Relaxed surfaces of MgCd3Te4 (P-43m)

Miller indices refer to the conventional cell with roughly a = 6.6 Å. A slab's termination, or an adsorbate's site, needn't be the most stable one. Unless it was free, the lattice is the bulk crystal's, which may come from another functional.

A (110) slab (9 Cd, 3 Mg and 12 Te atoms), relaxed in r2SCAN with the first 8 atoms held:
24
Lattice="6.5333 0 0 0 9.2395 0 0 0 25.9534" pbc="T T F"
Cd 3.267 2.31 11.834
Te 1.616 4.62 11.81
Cd 3.267 6.93 11.834
Te 1.616 0 11.858
Mg 0 0 14.144
Te 4.917 2.286 14.144
Cd 0 4.62 14.144
Te 4.917 6.954 14.144
Te 1.517 0 7
Te 1.468 4.62 7.067
Cd 2.81 2.314 7.81
Cd 2.81 6.925 7.81
Cd 0.091 0 9.425
Mg 0.046 4.62 9.451
Te 4.968 2.325 9.562
Te 4.968 6.915 9.562
Te 1.664 0 16.387
Te 1.664 4.62 16.444
Cd 3.345 2.308 16.548
Cd 3.345 6.931 16.548
Cd 6.075 0 18.193
Mg 6.087 4.62 18.197
Te 4.789 2.331 18.962
Te 4.789 6.908 18.962

A (100) slab (6 Cd, 2 Mg and 8 Te atoms), relaxed in r2SCAN:
16
Lattice="6.5333 0 0 0 6.5333 0 0 0 27.4466" pbc="T T F"
Cd 3.267 0 8.707
Te 5.152 1.84 8.786
Te 1.381 4.693 8.786
Mg 0 0 10.45
Cd 3.267 3.267 10.436
Te 1.656 1.578 12.076
Te 4.877 4.955 12.076
Cd 0 3.267 13.641
Cd 3.267 0 13.806
Te 4.955 1.656 15.371
Te 1.578 4.877 15.371
Mg 0 0 16.997
Cd 3.267 3.267 17.01
Te 1.84 1.381 18.661
Cd 0 3.267 18.74
Te 4.693 5.152 18.661

A (210) slab (12 Cd, 4 Mg and 16 Te atoms), relaxed in r2SCAN with the first 14 atoms held:
32
Lattice="6.5333 0 0 0 14.6089 0 0 0 27.528" pbc="T T F"
Cd 3.267 4.383 11.573
Mg 0 11.687 11.573
Te 1.616 6.566 12.326
Te 4.917 13.856 12.295
Cd 0 1.461 13.034
Cd 3.267 8.765 13.034
Te 1.616 10.964 13.741
Te 4.917 3.675 13.772
Mg 0 5.844 14.494
Cd 3.267 13.148 14.494
Te 1.616 0.723 15.248
Te 4.917 8.012 15.217
Cd 3.267 2.922 15.955
Cd 0 10.226 15.955
Te 4.613 0.987 7.833
Cd 6.474 13.869 8.579
Mg 5.928 2.929 9.303
Te 4.634 5.285 9.251
Te 1.769 12.151 9.392
Cd 3.194 14.492 10.109
Cd 5.993 7.245 10.676
Te 1.586 2.174 10.798
Te 4.741 9.681 10.778
Te 1.436 4.958 16.734
Te 4.888 12.465 16.714
Cd 2.734 7.368 16.831
Mg 6.458 0.107 17.413
Te 5.089 2.434 18.14
Cd 2.666 11.703 18.22
Te 1.368 9.311 18.278
Cd 3.212 0.775 18.953
Te 1.309 13.692 19.675

A (331) slab (21 Cd, 7 Mg and 28 Te atoms), relaxed in r2SCAN with the first 24 atoms held:
56
Lattice="9.2395 0 0 4.6197 20.1369 0 0 0 23.7751" pbc="T T F"
Te 2.334 3.726 10.219
Te 6.906 3.726 10.219
Te 4.62 13.756 10.235
Te 9.239 13.767 10.188
Mg 4.62 5.299 10.59
Cd 9.239 5.299 10.59
Cd 6.93 15.368 10.59
Cd 11.549 15.368 10.59
Te 2.334 10.085 11.718
Te 6.906 10.085 11.718
Te 4.62 20.115 11.733
Te 9.239 20.126 11.687
Cd 2.31 1.59 12.089
Cd 6.93 1.59 12.089
Mg 4.62 11.658 12.089
Cd 9.239 11.658 12.089
Te 4.62 6.348 13.185
Te 9.239 6.337 13.232
Te 6.906 16.444 13.217
Te 11.573 16.444 13.217
Cd 2.31 7.949 13.587
Cd 6.93 7.949 13.587
Mg 4.62 18.017 13.587
Cd 9.239 18.017 13.587
Te 9.239 0.835 7.038
Te 4.62 0.782 7.104
Te 6.957 10.918 7.068
Te 11.522 10.918 7.068
Cd 2.306 1.873 8.089
Cd 6.933 1.873 8.089
Cd 4.62 11.943 8.056
Mg 9.239 11.972 8.069
Te 9.239 7.218 8.599
Te 4.62 7.241 8.695
Te 6.962 17.346 8.664
Te 11.517 17.346 8.664
Cd 2.3 8.774 8.936
Cd 6.939 8.774 8.936
Cd 4.62 18.842 8.935
Mg 9.239 18.864 9.011
Mg 9.239 3.958 14.448
Cd 4.62 3.987 14.507
Cd 6.918 14.061 14.497
Cd 11.56 14.061 14.497
Te 4.62 12.561 14.849
Te 2.291 2.562 14.919
Te 6.948 2.562 14.919
Te 9.239 12.626 14.937
Cd 4.62 9.957 15.949
Mg 9.239 10.027 15.87
Cd 6.934 20.082 15.914
Cd 11.545 20.082 15.914
Te 4.62 18.665 16.328
Te 2.267 8.625 16.38
Te 6.972 8.625 16.38
Te 9.239 18.672 16.384
